Relaxed structures from a DFT study of interstitial H in amorphous InGaZnO4 of low density (5.53 g/cm³)

They can include metastable forms and reference structures, such as a clean host or a free molecule. Learned potentials proposed many of the starting structures, and made any amorphous part.

A periodic cell (Ga24HIn24O96Zn24, charge -1), relaxed in HSE06:
169
Lattice="13.1425 0 0 0 13.1425 0 0 0 13.1425" pbc="T T T"
O 3.655 0.105 0.13
Zn 5.311 4.389 0.093
O 11.286 1.079 0.321
Zn 7.56 2.113 0.314
Zn 9.98 7.109 0.284
O 5.378 10.765 0.293
O 11.857 7.401 0.386
O 3.521 5.157 0.54
O 11.343 4.255 0.8
Ga 8.375 9.627 0.946
Ga 6.579 12.102 0.927
O 4.086 7.917 1.024
Ga 2.244 8.363 1.06
In 11.668 9.874 1.097
Zn 2.293 3.672 1.245
O 2.601 10.17 1.242
O 0.787 12.967 1.218
In 12.821 5.688 1.288
O 7.004 8.402 1.303
O 6.147 5.473 1.446
Ga 5.311 9.266 1.434
O 8.028 11.257 1.516
Ga 12.203 0.328 1.683
O 9.919 8.92 1.695
In 9.529 4.127 1.847
Ga 4.449 6.24 1.839
O 9.034 6.201 1.847
Zn 3.91 0.686 1.948
O 8.198 2.391 2.148
O 11.495 11.783 2.081
O 3.615 2.536 2.216
O 5.871 0.057 2.276
Ga 7.205 6.754 2.289
O 1.44 7.221 2.312
In 1.462 11.381 2.41
O 0.061 9.641 2.464
O 0.951 4.325 2.587
O 12.13 1.556 3.082
O 11.953 6.762 3.056
O 5.373 10.031 3.087
O 5.413 7.184 3.23
O 3.656 5.296 3.294
O 3.238 12.517 3.31
In 9.997 7.693 3.354
Ga 0.182 8.035 3.394
In 6.917 1.641 3.544
Ga 4.025 3.497 3.676
O 10.399 3.953 3.729
In 5.205 11.865 3.939
O 7.948 7.359 3.951
Ga 1.756 5.275 4.079
O 0.561 12.039 4.113
In 10.374 1.884 4.189
In 0.09 2.898 4.217
O 5.713 3.226 4.234
In 11.731 11.384 4.174
Zn 6.434 8.851 4.258
O 10.752 9.564 4.324
Zn 11.511 5.389 4.548
H 8.755 9.942 4.546
Ga 4.313 6.718 4.693
O 2.507 3.586 4.798
O 5.939 0.423 4.886
O 7.875 10.033 4.936
O 8.517 1.587 5.005
O 0.133 4.809 5.046
O 2.469 6.717 5.023
O 10.619 12.967 4.968
In 2.194 13.014 5.077
O 0.177 8.306 5.208
O 10.407 6.838 5.302
O 0.918 1.46 5.644
O 5.007 8.295 5.572
Zn 8.52 6.497 5.667
O 11.597 2.398 5.853
Zn 6.077 4.173 5.928
O 5.505 11.074 5.867
O 5.058 5.712 6.036
In 11.443 8.604 6.024
Zn 8.905 12.858 6.043
O 3.526 1.335 6.072
O 2.672 11.456 6.235
Ga 5.312 1.266 6.381
Ga 2.264 2.618 6.365
O 7.964 4.792 6.37
Zn 8.321 2.794 6.465
Zn 1.507 7.537 6.463
In 12.036 0.431 6.631
In 3.986 9.865 6.558
O 12.414 11.463 6.635
Zn 8.084 9.671 6.824
Ga 6.779 12.001 6.911
O 6.399 2.587 6.993
O 8.03 7.709 7.205
In 5.912 7.161 7.268
O 9.97 9.593 7.267
Zn 1.094 10.927 7.25
O 2.152 9.176 7.389
Zn 11.566 3.227 7.619
O 10.138 13.045 7.696
O 5.495 0.021 7.76
O 2.173 3.395 7.947
O 11.68 7.854 7.937
O 9.493 3.08 8.013
Zn 10.893 11.186 8.001
O 4.772 8.62 8.208
O 7.096 10.661 8.228
O 1.317 6.778 8.275
Ga 9.797 8.002 8.386
O 12.32 1.47 8.459
In 8.157 4.899 8.473
O 12.348 4.642 8.562
Zn 1.157 4.881 8.69
O 6.354 5.886 8.806
O 9.714 6.187 8.94
O 1.254 11.837 8.962
In 9.553 1.314 9.105
Ga 13.072 7.69 9.085
Ga 5.866 0.868 9.338
In 2.787 8.64 9.356
O 5.003 2.527 9.618
Zn 3.041 2.804 9.607
In 5.804 9.86 9.561
O 7.626 0.718 9.749
O 11.462 10.761 9.747
Ga 11.262 5.477 9.76
O 3.882 10.403 9.942
In 3.004 12.319 9.921
Ga 0.133 1.238 9.981
O 9.432 8.815 9.998
O 0.802 9.006 10.047
O 2.011 1.201 10.246
O 7.709 3.964 10.322
Zn 5.447 6.675 10.357
O 2.116 4.376 10.504
O 12.299 6.805 10.492
O 3.588 7.169 10.493
O 4.843 13.068 10.546
In 0.211 10.985 10.616
Ga 5.95 3.615 10.728
O 6.522 8.326 10.737
O 10.479 4.404 10.992
O 9.976 1.363 11.091
O 12.745 2.694 11.072
Ga 10.321 10.16 11.107
Ga 8.242 8.071 11.205
O 12.904 13.038 11.248
O 5.193 5.096 11.422
Zn 8.322 13.103 11.41
Ga 8.792 4.718 11.608
O 2.049 11.65 11.732
O 9.649 11.773 11.682
Ga 0.988 3.619 11.776
In 2.655 6.059 11.931
Zn 11.07 13.033 11.929
O 8.693 6.492 12.03
Zn 12.929 7.935 11.992
Zn 5.101 0.87 12.232
O 11.976 9.928 12.192
O 5.892 2.688 12.441
In 11.022 2.85 12.352
O 9.046 9.205 12.42
In 1.602 0.453 12.537
O 1.637 7.837 12.585
O 7.004 0.275 12.815
O 0.867 5.135 12.791
O 1.776 2.463 12.952
O 8.855 3.526 13.004
Zn 3.526 11.225 12.958
